Relaxed structures: P6/mmm TiB2(10-12) on Im-3m W(110)

3 cells of TiB2(10-12) on 8 of W(110), with [10-1-1] along [001]; the film is strained by +2.7% and −1.6% in the plane and +0.0% along its normal. The learned potential PET-MAD placed the film on the substrate, for up to three pairs of terminations. DFT then relaxed up to 6 Å on each side of the interface, with the rest of the substrate held and the rest of the film rigid, and the same atoms of each slab alone.

The interface (48 B, 24 Ti and 48 W atoms), relaxed in r2SCAN+rVV10:
120
Lattice="3.6475 5.1584 0 -7.295 5.1584 0 0 0 38.4" pbc="T T F"
W -1.823 1.292 7.664
W 0.913 1.292 7.664
W -5.47 3.871 7.664
W -2.735 3.872 7.664
W 0.001 3.871 7.664
W 2.737 3.871 7.664
W -3.647 6.451 7.664
W -0.911 6.451 7.664
W 0.001 0.001 9.815
W -3.646 2.58 9.815
W -0.911 2.58 9.815
W 1.825 2.581 9.815
W -4.558 5.16 9.815
W -1.823 5.16 9.815
W 0.913 5.16 9.815
W -2.734 7.739 9.815
W -1.824 1.29 12.043
W 0.912 1.29 12.043
W -5.471 3.869 12.043
W -2.736 3.869 12.043
W 0 3.869 12.043
W 2.736 3.869 12.043
W -3.647 6.448 12.043
W -0.912 6.448 12.043
W -0.911 2.577 14.281
W 1.818 2.571 14.268
W -4.561 5.159 14.281
W -1.825 5.157 14.275
W 0.909 5.166 14.282
W 3.646 5.156 14.271
W -2.727 7.737 14.282
W -0.002 7.734 14.287
W -1.811 1.315 16.54
W 0.903 1.276 16.508
W -2.759 3.835 16.522
W -5.452 3.889 16.54
W -0.02 3.874 16.487
W 2.745 3.883 16.456
W -3.635 6.431 16.487
W -0.908 6.453 16.525
W 1.764 2.495 18.52
W -1.9 5.05 18.628
W 1.065 5.159 18.634
W -2.786 7.882 18.634
W 0.06 0.086 18.94
W -0.983 2.614 18.922
W -4.503 5.103 18.922
W -0.082 7.621 18.953
Ti 2.284 3.229 20.71
Ti -0.224 4.863 20.707
Ti -2.634 6.568 20.707
B 1.199 6.777 20.729
B -1.305 8.547 20.729
B 3.597 5.085 21.116
B 1.934 5.343 21.341
B -0.456 7.091 21.343
B -2.901 8.762 21.341
Ti -2.748 3.85 21.704
Ti -0.312 2.093 21.857
Ti -5.216 5.561 21.858
B 1.054 4.088 22.383
B -1.353 5.822 22.386
B -3.791 7.514 22.384
B 1.829 2.585 22.808
B -0.606 4.309 22.819
B -3.029 6.022 22.819
Ti 3.223 4.556 23.247
Ti 0.805 6.307 23.205
Ti -1.616 8.019 23.205
B 0.959 1.355 23.71
B -1.485 3.071 23.676
B -3.904 4.781 23.676
B -0.703 1.589 24.142
B -3.128 3.313 24.14
B -5.561 5.024 24.142
Ti 0.683 3.546 24.626
Ti -1.742 5.272 24.62
Ti -4.178 6.983 24.626
B 2.069 5.512 25.069
B -0.358 7.23 25.055
B -2.787 8.945 25.069
B 2.846 4.023 25.519
B 0.413 5.746 25.517
B -2.014 7.462 25.517
Ti 0.579 0.818 25.986
Ti -1.852 2.538 25.986
Ti -4.284 4.257 25.986
B -0.463 4.502 26.436
B -2.895 6.221 26.436
B -5.326 7.941 26.436
B 0.309 3.014 26.89
B -2.123 4.734 26.89
B -4.554 6.453 26.89
Ti 1.693 4.972 27.357
Ti -0.738 6.692 27.357
Ti -3.17 8.411 27.357
B -0.574 1.766 27.806
B -3.006 3.485 27.806
B -5.438 5.205 27.806
B 0.191 0.268 28.262
B -2.241 1.988 28.262
B -4.673 3.707 28.262
Ti -0.821 3.994 28.689
Ti -3.253 5.713 28.689
Ti -5.684 7.433 28.689
B 0.528 5.902 29.254
B -1.903 7.622 29.254
B -4.335 9.341 29.254
B 1.299 4.413 29.677
B -1.132 6.132 29.677
B -3.564 7.851 29.677
Ti -0.919 1.277 30.081
Ti -3.351 2.997 30.081
Ti -5.783 4.716 30.081
B 0.377 3.11 30.482
B -2.055 4.829 30.482
B -4.487 6.548 30.482
B -1.292 3.328 30.781
B -3.723 5.047 30.781
B -6.155 6.767 30.781

The strained slab of P6/mmm TiB2(10-12) alone (48 B and 24 Ti atoms), relaxed in r2SCAN+rVV10:
72
Lattice="3.6475 5.1584 0 -7.295 5.1584 0 0 0 24" pbc="T T F"
Ti -0.162 4.925 6.919
Ti -2.593 6.645 6.919
Ti -5.025 8.364 6.919
B 1.168 6.806 7.357
B -1.263 8.525 7.357
B -3.695 10.245 7.357
B 1.967 5.357 7.631
B -0.464 7.076 7.631
B -2.896 8.796 7.631
Ti -0.336 2.1 8.177
Ti -2.767 3.819 8.177
Ti -5.199 5.539 8.177
B 1.059 4.072 8.618
B -1.372 5.792 8.618
B -3.804 7.511 8.618
B -0.605 4.298 9.062
B -3.037 6.018 9.062
B -5.468 7.737 9.062
Ti 0.779 6.255 9.572
Ti -1.653 7.974 9.572
Ti -4.085 9.694 9.572
B -1.483 3.056 9.997
B -3.915 4.776 9.997
B -6.347 6.495 9.997
B -0.708 1.573 10.457
B -3.14 3.293 10.457
B -5.571 5.012 10.457
Ti 0.679 3.534 10.908
Ti -1.753 5.254 10.908
Ti -4.184 6.973 10.908
B 2.067 5.498 11.385
B -0.364 7.217 11.385
B -2.796 8.937 11.385
B 0.408 5.731 11.83
B -2.023 7.45 11.83
B -4.455 9.17 11.83
Ti -1.856 2.53 12.297
Ti -4.287 4.249 12.297
Ti -6.719 5.969 12.297
B -0.466 4.494 12.746
B -2.898 6.213 12.746
B -5.33 7.933 12.746
B 0.306 3.006 13.201
B -2.126 4.726 13.201
B -4.558 6.445 13.201
Ti 1.69 4.965 13.668
Ti -0.742 6.684 13.668
Ti -3.173 8.403 13.668
B -0.577 1.758 14.117
B -3.009 3.477 14.117
B -5.441 5.197 14.117
B -2.244 1.98 14.573
B -4.676 3.699 14.573
B -7.108 5.419 14.573
Ti -0.824 3.986 14.999
Ti -3.256 5.705 14.999
Ti -5.688 7.425 14.999
B 0.525 5.894 15.564
B -1.907 7.614 15.564
B -4.338 9.333 15.564
B 1.296 4.405 15.988
B -1.136 6.124 15.988
B -3.567 7.844 15.988
Ti -0.923 1.269 16.392
Ti -3.354 2.989 16.392
Ti -5.786 4.708 16.392
B 0.374 3.102 16.793
B -2.058 4.821 16.793
B -4.49 6.541 16.793
B -1.295 3.32 17.092
B -3.727 5.04 17.092
B -6.158 6.759 17.092

The interface (48 B, 24 Ti and 48 W atoms), relaxed in r2SCAN+rVV10:
120
Lattice="3.6475 5.1584 0 -7.295 5.1584 0 0 0 36" pbc="T T F"
W -1.823 1.292 6.509
W 0.913 1.292 6.509
W -5.47 3.871 6.509
W -2.735 3.872 6.509
W 0.001 3.871 6.509
W 2.737 3.871 6.509
W -3.647 6.451 6.509
W -0.911 6.451 6.509
W 0.001 0.001 8.66
W -3.646 2.58 8.66
W -0.911 2.58 8.66
W 1.825 2.581 8.66
W -4.558 5.16 8.66
W -1.823 5.16 8.66
W 0.913 5.16 8.66
W -2.734 7.739 8.66
W -1.824 1.29 10.888
W 0.912 1.29 10.888
W -5.471 3.869 10.888
W -2.736 3.869 10.888
W 0 3.869 10.888
W 2.736 3.869 10.888
W -3.647 6.448 10.888
W -0.912 6.448 10.888
W -0.912 2.58 13.122
W -4.562 5.155 13.126
W -1.827 5.158 13.126
W 0.913 5.16 13.123
W 3.64 5.162 13.13
W -5.472 7.736 13.126
W -2.74 7.732 13.115
W 0.005 7.733 13.13
W 0.008 3.883 15.349
W -0.916 6.474 15.348
W -4.536 9.033 15.349
W -1.852 8.989 15.329
W -1.824 1.292 15.365
W 0.895 1.284 15.362
W -2.737 3.853 15.362
W -3.655 6.44 15.357
W -4.645 5.041 17.429
W -0.891 2.613 17.525
W -1.811 5.189 17.542
W 0.968 5.241 17.478
W -5.45 7.76 17.543
W -2.764 7.701 17.638
W -3.696 2.614 17.807
W -7.25 5.127 17.804
B 0.578 2.196 19.229
B -1.776 3.861 19.229
B -3.934 6.051 19.153
B -3.401 4.334 19.436
B -5.73 5.98 19.436
B -0.979 2.491 19.744
Ti 0.388 4.427 20.011
Ti -1.91 6.236 20.082
Ti -4.434 8.021 20.082
B -0.626 8.177 20.329
B -3.032 9.878 20.329
B 1.789 6.407 20.513
B 2.599 4.973 20.904
B 0.167 6.693 20.905
B -2.257 8.422 20.863
Ti -4.518 5.224 21.34
Ti 0.328 1.74 21.419
Ti -2.125 3.474 21.419
B -3.128 7.191 21.838
B 1.723 3.738 21.855
B -0.705 5.455 21.855
B 0.061 3.963 22.302
B -2.37 5.689 22.3
B -4.797 7.405 22.299
Ti -0.987 7.647 22.724
Ti -3.411 9.362 22.724
Ti 1.441 5.915 22.765
B -0.82 2.717 23.221
B -3.256 4.443 23.207
B -5.676 6.154 23.207
B -0.044 1.23 23.674
B -2.481 2.953 23.673
B -4.908 4.674 23.66
Ti 1.336 3.182 24.125
Ti -1.101 4.905 24.125
Ti -3.525 6.63 24.121
B 2.727 5.154 24.588
B 0.296 6.873 24.588
B -2.136 8.593 24.588
B 1.07 5.39 25.033
B -1.362 7.109 25.033
B -3.793 8.829 25.033
Ti -1.195 2.188 25.498
Ti -3.627 3.907 25.498
Ti -6.059 5.627 25.498
B 0.191 4.147 25.962
B -2.241 5.867 25.962
B -4.672 7.586 25.962
B 0.961 2.658 26.403
B -1.47 4.377 26.403
B -3.902 6.097 26.403
Ti 2.35 4.622 26.832
Ti -0.081 6.341 26.832
Ti -2.513 8.061 26.832
B 0.084 1.417 27.345
B -2.348 3.137 27.345
B -4.78 4.856 27.345
B -1.58 1.643 27.788
B -4.012 3.362 27.788
B -6.444 5.082 27.788
Ti -0.168 3.64 28.239
Ti -2.6 5.36 28.239
Ti -5.032 7.08 28.239
B 1.171 5.533 28.805
B -1.261 7.252 28.805
B -3.693 8.972 28.805
B 1.955 4.063 29.061
B -0.477 5.782 29.061
B -2.908 7.501 29.061
Ti -0.328 0.837 29.517
Ti -2.759 2.557 29.517
Ti -5.191 4.276 29.517

The strained slab of P6/mmm TiB2(10-12) alone (48 B and 24 Ti atoms), relaxed in r2SCAN+rVV10:
72
Lattice="3.6475 5.1584 0 -7.295 5.1584 0 0 0 24" pbc="T T F"
B 0.766 2.382 6.91
B -1.666 4.102 6.91
B -4.097 5.821 6.91
B -0.892 2.617 7.221
B -3.324 4.337 7.221
B -5.755 6.056 7.221
Ti 0.404 4.45 7.587
Ti -2.027 6.17 7.587
Ti -4.459 7.889 7.587
B -1.823 1.3 8.009
B -4.255 3.019 8.009
B -6.687 4.739 8.01
B 2.592 4.965 8.425
B 0.16 6.684 8.425
B -2.271 8.404 8.425
Ti 0.302 1.726 8.984
Ti -2.13 3.446 8.984
Ti -4.562 5.165 8.984
B 1.717 3.728 9.401
B -0.714 5.447 9.401
B -3.146 7.167 9.401
B 0.053 3.953 9.867
B -2.379 5.673 9.867
B -4.81 7.392 9.867
Ti 1.433 5.905 10.314
Ti -0.998 7.625 10.314
Ti -3.43 9.344 10.314
B -0.83 2.705 10.789
B -3.261 4.425 10.789
B -5.693 6.144 10.789
B -0.058 1.218 11.238
B -2.49 2.937 11.238
B -4.921 4.657 11.238
Ti 1.331 3.181 11.695
Ti -1.101 4.9 11.695
Ti -3.533 6.62 11.695
B 2.716 5.14 12.163
B 0.285 6.859 12.163
B -2.147 8.579 12.163
B 1.059 5.376 12.607
B -1.372 7.095 12.607
B -3.804 8.815 12.607
Ti -1.206 2.174 13.072
Ti -3.638 3.893 13.072
Ti -6.07 5.613 13.072
B 0.18 4.133 13.536
B -2.252 5.853 13.536
B -4.683 7.572 13.536
B 0.95 2.644 13.977
B -1.481 4.363 13.977
B -3.913 6.083 13.977
Ti 2.339 4.608 14.407
Ti -0.092 6.327 14.407
Ti -2.524 8.047 14.407
B 0.073 1.403 14.919
B -2.359 3.123 14.919
B -4.791 4.842 14.919
B -1.591 1.629 15.363
B -4.023 3.348 15.363
B -6.455 5.067 15.363
Ti -0.179 3.626 15.813
Ti -2.611 5.346 15.813
Ti -5.043 7.065 15.813
B 1.16 5.519 16.379
B -1.272 7.238 16.379
B -3.704 8.958 16.379
B 1.944 4.048 16.635
B -0.488 5.768 16.635
B -2.919 7.487 16.635
Ti -0.339 0.823 17.091
Ti -2.77 2.542 17.091
Ti -5.202 4.262 17.091
